Relaxed structures from a DFT study of interstitial Zn at the Lomer edge dislocation in Si (Fd-3m)

They can include metastable forms and reference structures, such as a clean host or a free molecule. Learned potentials proposed many of the starting structures, and made any amorphous part.

The defect in the dipole's cell (Si560Zn, charge +2, net moment 0.2 μB), relaxed in r2SCAN:
561
Lattice="19.118 -19.3038 -1.9265 19.1181 19.3038 1.9234 0 0 15.3992" pbc="T T T"
Si 19.209 -17.243 -0.004
Si 21.222 -15.862 -0.003
Si 17.405 -15.829 -0.006
Si 15.895 -11.678 -0.003
Si 19.629 -11.737 -0.003
Si 23.465 -11.735 -0.005
Si 12.127 -11.555 -0.002
Si 25.443 -10.375 -0.008
Si 10.196 -10.291 -0.001
Si 14.052 -10.292 -0.002
Si 17.784 -10.317 -0.003
Si 21.55 -10.344 -0.004
Si 8.27 -6.472 0
Si 12.11 -6.472 -0.001
Si 15.82 -6.308 -0.002
Si 19.524 -6.192 -0.003
Si 23.388 -6.168 -0.005
Si 27.338 -6.039 -0.006
Si 31.272 -6.032 -0.006
Si 10.191 -5.237 0
Si 6.488 -5.022 0
Si 13.895 -5.02 -0.001
Si 17.574 -4.811 -0.003
Si 21.389 -4.804 -0.004
Si 25.278 -4.741 -0.006
Si 33.339 -4.743 -0.01
Si 29.302 -4.581 -0.014
Si 8.999 -1.243 -0.001
Si 11.379 -1.244 0
Si 5.413 -0.764 -0.001
Si 14.967 -0.763 -0.002
Si 1.548 -0.707 -0.002
Si 18.839 -0.708 -0.003
Si 22.714 -0.666 -0.004
Si 35.922 -0.658 -0.012
Si 26.651 -0.538 -0.01
Si 18.866 -18.583 1.923
Si 17.586 -14.479 1.923
Si 21.397 -14.493 1.923
Si 19.536 -13.102 1.923
Si 23.396 -13.134 1.922
Si 15.83 -12.989 1.923
Si 10.191 -9.012 1.923
Si 14.048 -9.009 1.923
Si 17.78 -8.982 1.922
Si 21.545 -8.955 1.921
Si 25.434 -8.945 1.918
Si 29.303 -8.937 1.92
Si 8.261 -7.746 1.925
Si 12.126 -7.745 1.924
Si 15.893 -7.62 1.923
Si 19.623 -7.559 1.922
Si 23.46 -7.57 1.92
Si 27.359 -7.503 1.906
Si 10.189 -3.992 1.925
Si 6.583 -3.722 1.925
Si 13.796 -3.721 1.924
Si 17.376 -3.457 1.922
Si 21.2 -3.435 1.921
Si 25.134 -3.346 1.918
Si 33.517 -3.333 1.905
Si 29.253 -3.1 1.896
Si 8.502 -2.476 1.925
Si 11.877 -2.475 1.925
Si 4.99 -2.096 1.925
Si 15.393 -2.094 1.924
Si 19.189 -2.049 1.923
Si 23.04 -2.018 1.922
Si 35.607 -2.002 1.918
Si 27.01 -1.883 1.919
Si 31.6 -1.841 1.891
Si 7.939 1.896 1.924
Si 12.443 1.896 1.924
Si 3.942 2.024 1.924
Si 16.444 2.021 1.924
Si 20.303 2.053 1.923
Si 24.102 2.101 1.922
Si 34.54 2.12 1.913
Si 27.627 2.477 1.921
Si 31.008 2.482 1.92
Si 10.191 3.111 1.924
Si 6.046 3.345 1.924
Si 14.339 3.342 1.924
Si 18.288 3.435 1.924
Si 22.117 3.46 1.924
Si 25.705 3.722 1.923
Si 32.929 3.728 1.921
Si 29.315 3.994 1.922
Si 8.253 7.481 1.923
Si 12.129 7.481 1.924
Si 16.037 7.566 1.924
Si 19.88 7.557 1.923
Si 23.612 7.62 1.923
Si 27.38 7.746 1.922
Si 10.19 8.922 1.919
Si 14.056 8.93 1.92
Si 17.957 8.95 1.92
Si 21.723 8.982 1.923
Si 25.457 9.009 1.923
Si 23.68 12.993 1.923
Si 16.118 13.137 1.922
Si 19.98 13.107 1.923
Si 18.118 14.498 1.921
Si 21.93 14.488 1.923
Si 21.222 -15.862 3.848
Si 15.895 -11.678 3.848
Si 19.629 -11.737 3.848
Si 23.465 -11.734 3.848
Si 12.127 -11.555 3.848
Si 25.444 -10.373 3.848
Si 10.196 -10.291 3.849
Si 14.052 -10.292 3.848
Si 17.784 -10.317 3.848
Si 21.55 -10.344 3.847
Si 8.271 -6.473 3.85
Si 12.109 -6.472 3.849
Si 15.818 -6.309 3.848
Si 19.517 -6.194 3.847
Si 23.371 -6.173 3.847
Si 27.264 -6.095 3.847
Si 31.269 -6.093 3.848
Si 10.191 -5.237 3.85
Si 13.893 -5.02 3.849
Si 17.57 -4.811 3.848
Si 21.379 -4.804 3.847
Si 33.421 -4.781 3.848
Si 25.25 -4.738 3.847
Si 29.203 -4.608 3.847
Zn 31.353 -3.375 3.845
Si 8.999 -1.243 3.849
Si 5.414 -0.764 3.85
Si 14.966 -0.763 3.848
Si 1.551 -0.706 3.85
Si 18.838 -0.708 3.848
Si 22.712 -0.666 3.847
Si 35.926 -0.652 3.847
Si 26.646 -0.535 3.847
Si 32.008 -0.49 3.847
Si 7.546 0.548 3.85
Si 12.836 0.547 3.849
Si 3.61 0.672 3.85
Si 16.778 0.669 3.849
Si 20.653 0.712 3.849
Si 24.519 0.772 3.848
Si 34.138 0.803 3.847
Si 28.119 1.243 3.846
Si 30.501 1.256 3.846
Si 10.191 4.572 3.849
Si 6.169 4.742 3.849
Si 14.215 4.739 3.85
Si 18.108 4.804 3.849
Si 21.925 4.814 3.849
Si 25.609 5.022 3.847
Si 33.021 5.028 3.846
Si 29.315 5.239 3.846
Si 8.23 6.035 3.848
Si 12.153 6.034 3.849
Si 16.107 6.165 3.849
Si 19.974 6.193 3.849
Si 23.682 6.309 3.848
Si 27.394 6.473 3.847
Si 31.236 6.475 3.846
Si 17.965 10.337 3.846
Si 21.725 10.317 3.848
Si 25.455 10.292 3.848
Si 14.061 10.36 3.848
Si 16.045 11.717 3.834
Si 19.882 11.739 3.847
Si 23.613 11.68 3.848
Si 12.127 11.802 3.825
Si 22.125 15.843 3.848
Si 18.311 15.867 3.845
Si 20.321 17.256 3.848
Si 19.209 -17.243 3.85
Si 17.405 -15.829 3.852
Si 6.491 -5.022 3.85
Si 11.379 -1.244 3.85
Si 18.862 -18.584 5.776
Si 17.587 -14.477 5.776
Si 21.397 -14.493 5.774
Si 19.537 -13.101 5.774
Si 23.396 -13.134 5.773
Si 15.83 -12.99 5.773
Si 10.191 -9.012 5.774
Si 14.047 -9.009 5.773
Si 17.78 -8.982 5.773
Si 21.545 -8.955 5.773
Si 25.434 -8.945 5.777
Si 29.303 -8.937 5.775
Si 8.261 -7.746 5.775
Si 12.125 -7.745 5.774
Si 15.892 -7.62 5.773
Si 19.623 -7.559 5.773
Si 23.461 -7.57 5.775
Si 27.359 -7.503 5.789
Si 10.189 -3.992 5.775
Si 6.582 -3.722 5.775
Si 13.796 -3.721 5.774
Si 17.375 -3.457 5.772
Si 21.199 -3.435 5.772
Si 25.134 -3.346 5.775
Si 33.516 -3.333 5.79
Si 29.253 -3.1 5.798
Si 8.502 -2.476 5.775
Si 11.877 -2.475 5.775
Si 4.989 -2.095 5.775
Si 15.393 -2.093 5.774
Si 19.189 -2.049 5.774
Si 23.039 -2.017 5.773
Si 35.607 -2.001 5.776
Si 27.01 -1.884 5.775
Si 31.599 -1.843 5.801
Si 7.939 1.896 5.775
Si 12.443 1.895 5.774
Si 3.943 2.024 5.775
Si 16.444 2.02 5.774
Si 20.303 2.053 5.774
Si 24.102 2.101 5.774
Si 34.54 2.12 5.779
Si 27.627 2.478 5.772
Si 31.008 2.482 5.772
Si 10.191 3.111 5.774
Si 6.045 3.345 5.774
Si 14.339 3.342 5.775
Si 18.288 3.435 5.775
Si 22.117 3.46 5.775
Si 25.705 3.722 5.772
Si 32.929 3.728 5.771
Si 29.316 3.994 5.772
Si 8.253 7.481 5.774
Si 12.128 7.479 5.774
Si 16.037 7.566 5.775
Si 19.879 7.559 5.775
Si 23.611 7.62 5.773
Si 27.38 7.746 5.772
Si 10.191 8.921 5.774
Si 14.055 8.929 5.774
Si 17.955 8.951 5.774
Si 21.723 8.982 5.774
Si 25.457 9.009 5.773
Si 23.685 12.991 5.774
Si 16.182 13.086 5.774
Si 19.992 13.103 5.774
Si 18.139 14.503 5.774
Si 21.937 14.489 5.774
Si 19.207 -17.244 7.701
Si 21.221 -15.862 7.699
Si 17.402 -15.833 7.701
Si 15.894 -11.678 7.698
Si 19.629 -11.735 7.698
Si 23.465 -11.735 7.699
Si 12.126 -11.555 7.698
Si 25.443 -10.374 7.702
Si 10.196 -10.291 7.699
Si 14.052 -10.291 7.698
Si 17.783 -10.317 7.698
Si 21.55 -10.343 7.699
Si 8.27 -6.472 7.7
Si 12.11 -6.472 7.699
Si 15.82 -6.308 7.698
Si 19.524 -6.192 7.697
Si 23.388 -6.167 7.699
Si 27.338 -6.039 7.701
Si 31.272 -6.032 7.701
Si 10.191 -5.237 7.7
Si 6.488 -5.022 7.7
Si 13.895 -5.02 7.699
Si 17.574 -4.811 7.698
Si 21.389 -4.804 7.698
Si 25.278 -4.741 7.7
Si 33.339 -4.743 7.705
Si 29.302 -4.581 7.709
Si 8.999 -1.243 7.7
Si 11.379 -1.244 7.7
Si 5.413 -0.764 7.701
Si 14.967 -0.763 7.699
Si 1.548 -0.707 7.702
Si 18.839 -0.708 7.698
Si 22.714 -0.666 7.699
Si 35.922 -0.657 7.705
Si 26.651 -0.538 7.705
Si 31.99 -0.508 7.75
Si 7.545 0.548 7.7
Si 12.836 0.547 7.7
Si 3.608 0.671 7.7
Si 16.779 0.669 7.7
Si 20.655 0.711 7.699
Si 24.522 0.77 7.7
Si 34.124 0.786 7.705
Si 28.12 1.242 7.696
Si 30.501 1.251 7.694
Si 10.191 4.572 7.699
Si 6.169 4.742 7.699
Si 14.215 4.739 7.7
Si 18.108 4.805 7.7
Si 21.925 4.814 7.7
Si 25.609 5.022 7.697
Si 33.02 5.028 7.697
Si 29.315 5.239 7.696
Si 8.23 6.035 7.7
Si 12.153 6.034 7.7
Si 16.107 6.165 7.7
Si 19.975 6.192 7.7
Si 23.682 6.308 7.699
Si 27.394 6.473 7.697
Si 31.236 6.475 7.697
Si 17.964 10.337 7.703
Si 21.725 10.317 7.699
Si 25.455 10.292 7.698
Si 14.061 10.36 7.7
Si 16.045 11.718 7.714
Si 19.882 11.739 7.701
Si 23.613 11.68 7.699
Si 12.127 11.802 7.723
Si 22.125 15.843 7.699
Si 18.311 15.867 7.703
Si 20.32 17.256 7.698
Si 18.856 -18.589 9.623
Si 17.587 -14.477 9.623
Si 21.398 -14.493 9.623
Si 19.537 -13.101 9.623
Si 23.396 -13.135 9.624
Si 15.829 -12.991 9.622
Si 10.191 -9.011 9.623
Si 14.048 -9.008 9.623
Si 17.781 -8.981 9.622
Si 21.548 -8.953 9.622
Si 25.444 -8.935 9.624
Si 29.309 -8.926 9.622
Si 8.261 -7.746 9.625
Si 12.125 -7.745 9.624
Si 15.893 -7.62 9.623
Si 19.625 -7.559 9.622
Si 23.465 -7.568 9.623
Si 27.371 -7.486 9.625
Si 10.189 -3.992 9.624
Si 6.581 -3.722 9.625
Si 13.797 -3.721 9.624
Si 17.379 -3.456 9.622
Si 21.208 -3.434 9.622
Si 25.156 -3.341 9.623
Si 33.471 -3.338 9.625
Si 29.307 -3.105 9.624
Si 8.502 -2.476 9.624
Si 11.877 -2.476 9.625
Si 4.986 -2.096 9.625
Si 15.395 -2.094 9.624
Si 19.193 -2.05 9.623
Si 23.052 -2.019 9.623
Si 35.577 -2.017 9.623
Si 27.051 -1.893 9.623
Si 31.57 -1.9 9.634
Si 7.939 1.896 9.625
Si 12.443 1.896 9.624
Si 3.942 2.023 9.625
Si 16.444 2.021 9.624
Si 20.304 2.052 9.623
Si 24.102 2.1 9.625
Si 34.535 2.113 9.63
Si 27.626 2.477 9.622
Si 31.007 2.479 9.622
Si 10.191 3.111 9.625
Si 6.045 3.345 9.624
Si 14.339 3.342 9.625
Si 18.288 3.435 9.625
Si 22.118 3.46 9.625
Si 25.705 3.721 9.622
Si 32.927 3.725 9.621
Si 29.316 3.992 9.62
Si 8.254 7.481 9.625
Si 12.129 7.481 9.625
Si 16.037 7.566 9.625
Si 19.88 7.558 9.626
Si 23.612 7.62 9.623
Si 27.38 7.746 9.622
Si 10.19 8.922 9.629
Si 14.056 8.93 9.628
Si 17.957 8.95 9.628
Si 21.723 8.981 9.625
Si 25.457 9.009 9.624
Si 23.68 12.993 9.624
Si 16.118 13.137 9.626
Si 19.98 13.107 9.625
Si 18.118 14.498 9.626
Si 21.93 14.488 9.624
Si 19.207 -17.244 11.545
Si 21.221 -15.863 11.546
Si 17.401 -15.833 11.544
Si 15.895 -11.678 11.547
Si 19.63 -11.735 11.547
Si 23.467 -11.732 11.547
Si 12.126 -11.555 11.547
Si 25.446 -10.37 11.547
Si 10.196 -10.291 11.549
Si 14.052 -10.292 11.548
Si 17.784 -10.317 11.547
Si 21.552 -10.343 11.547
Si 8.269 -6.472 11.549
Si 12.11 -6.471 11.549
Si 15.821 -6.308 11.547
Si 19.526 -6.192 11.546
Si 23.392 -6.165 11.547
Si 27.346 -6.034 11.547
Si 31.274 -6.032 11.547
Si 10.191 -5.237 11.55
Si 6.488 -5.022 11.55
Si 13.895 -5.02 11.549
Si 17.576 -4.811 11.547
Si 21.391 -4.804 11.547
Si 25.284 -4.74 11.547
Si 33.34 -4.743 11.547
Si 29.31 -4.572 11.547
Si 8.999 -1.243 11.549
Si 11.379 -1.244 11.55
Si 5.412 -0.764 11.55
Si 14.968 -0.763 11.548
Si 1.545 -0.708 11.549
Si 18.84 -0.708 11.548
Si 22.717 -0.666 11.547
Si 35.912 -0.663 11.546
Si 26.661 -0.543 11.547
Si 31.969 -0.537 11.546
Si 7.544 0.547 11.549
Si 12.836 0.546 11.549
Si 3.606 0.67 11.55
Si 16.78 0.668 11.549
Si 20.656 0.71 11.548
Si 24.529 0.766 11.548
Si 34.106 0.771 11.546
Si 28.123 1.243 11.546
Si 30.504 1.244 11.546
Si 10.192 4.572 11.549
Si 6.17 4.742 11.549
Si 14.215 4.739 11.55
Si 18.108 4.805 11.55
Si 21.925 4.815 11.549
Si 25.609 5.021 11.547
Si 33.019 5.026 11.546
Si 29.315 5.237 11.546
Si 12.153 6.035 11.55
Si 23.682 6.308 11.548
Si 27.395 6.472 11.547
Si 31.236 6.474 11.546
Si 17.957 10.346 11.549
Si 21.723 10.318 11.549
Si 25.454 10.293 11.548
Si 14.058 10.37 11.549
Si 19.879 11.74 11.55
Si 23.611 11.681 11.549
Si 22.12 15.844 11.549
Si 20.312 17.253 11.549
Si 8.231 6.035 11.55
Si 16.107 6.165 11.55
Si 19.974 6.193 11.551
Si 16.038 11.732 11.55
Si 12.129 11.82 11.552
Si 18.297 15.869 11.55
Si 18.862 -18.585 13.47
Si 17.587 -14.477 13.468
Si 21.397 -14.494 13.471
Si 19.536 -13.101 13.47
Si 23.396 -13.135 13.47
Si 15.829 -12.99 13.471
Si 10.191 -9.011 13.473
Si 14.048 -9.008 13.472
Si 17.781 -8.981 13.472
Si 21.548 -8.953 13.471
Si 25.444 -8.935 13.47
Si 29.309 -8.926 13.472
Si 8.261 -7.746 13.475
Si 12.126 -7.745 13.474
Si 15.893 -7.62 13.473
Si 19.625 -7.559 13.471
Si 23.465 -7.569 13.47
Si 27.37 -7.486 13.469
Si 10.189 -3.992 13.474
Si 6.581 -3.722 13.475
Si 13.797 -3.721 13.473
Si 17.379 -3.456 13.471
Si 21.208 -3.434 13.471
Si 25.156 -3.341 13.47
Si 33.471 -3.338 13.469
Si 29.307 -3.105 13.469
Si 8.502 -2.476 13.474
Si 11.877 -2.476 13.475
Si 4.986 -2.096 13.475
Si 15.395 -2.094 13.473
Si 19.194 -2.05 13.473
Si 23.052 -2.019 13.471
Si 35.577 -2.018 13.47
Si 27.051 -1.894 13.471
Si 31.57 -1.9 13.459
Si 7.939 1.896 13.474
Si 12.443 1.895 13.474
Si 3.942 2.023 13.474
Si 16.444 2.02 13.473
Si 20.304 2.052 13.472
Si 24.102 2.099 13.47
Si 34.535 2.113 13.462
Si 27.626 2.477 13.47
Si 31.007 2.48 13.468
Si 10.191 3.111 13.474
Si 6.045 3.344 13.474
Si 14.339 3.342 13.474
Si 18.289 3.434 13.474
Si 22.118 3.459 13.473
Si 25.705 3.721 13.472
Si 32.928 3.725 13.47
Si 29.315 3.993 13.472
Si 8.256 7.484 13.474
Si 12.129 7.483 13.474
Si 16.036 7.569 13.474
Si 19.877 7.561 13.474
Si 23.611 7.62 13.473
Si 27.38 7.746 13.471
Si 10.193 8.927 13.474
Si 14.055 8.934 13.474
Si 17.954 8.955 13.474
Si 21.723 8.982 13.474
Si 25.457 9.009 13.473
Si 23.679 12.993 13.473
Si 16.115 13.136 13.474
Si 19.978 13.108 13.474
Si 18.115 14.497 13.473
Si 21.928 14.488 13.473
Si 31.99 -0.507 15.342
Si 7.545 0.547 15.399
Si 12.836 0.547 15.399
Si 3.608 0.671 15.399
Si 16.779 0.669 15.399
Si 20.655 0.711 15.398
Si 24.522 0.77 15.396
Si 34.124 0.786 15.387
Si 28.119 1.242 15.396
Si 30.501 1.252 15.397
Si 10.192 4.572 15.398
Si 6.169 4.742 15.398
Si 14.215 4.739 15.399
Si 18.108 4.805 15.398
Si 21.925 4.814 15.397
Si 25.609 5.021 15.396
Si 33.02 5.027 15.394
Si 29.315 5.239 15.396
Si 8.231 6.035 15.397
Si 12.153 6.034 15.398
Si 16.107 6.165 15.398
Si 19.975 6.192 15.398
Si 23.682 6.308 15.398
Si 27.394 6.472 15.397
Si 31.236 6.475 15.396
Si 17.957 10.346 15.399
Si 21.723 10.318 15.398
Si 25.454 10.293 15.397
Si 14.058 10.37 15.399
Si 16.038 11.732 15.397
Si 19.88 11.74 15.398
Si 23.611 11.68 15.398
Si 12.129 11.82 15.396
Si 22.12 15.844 15.398
Si 18.297 15.869 15.397
Si 20.312 17.253 15.397
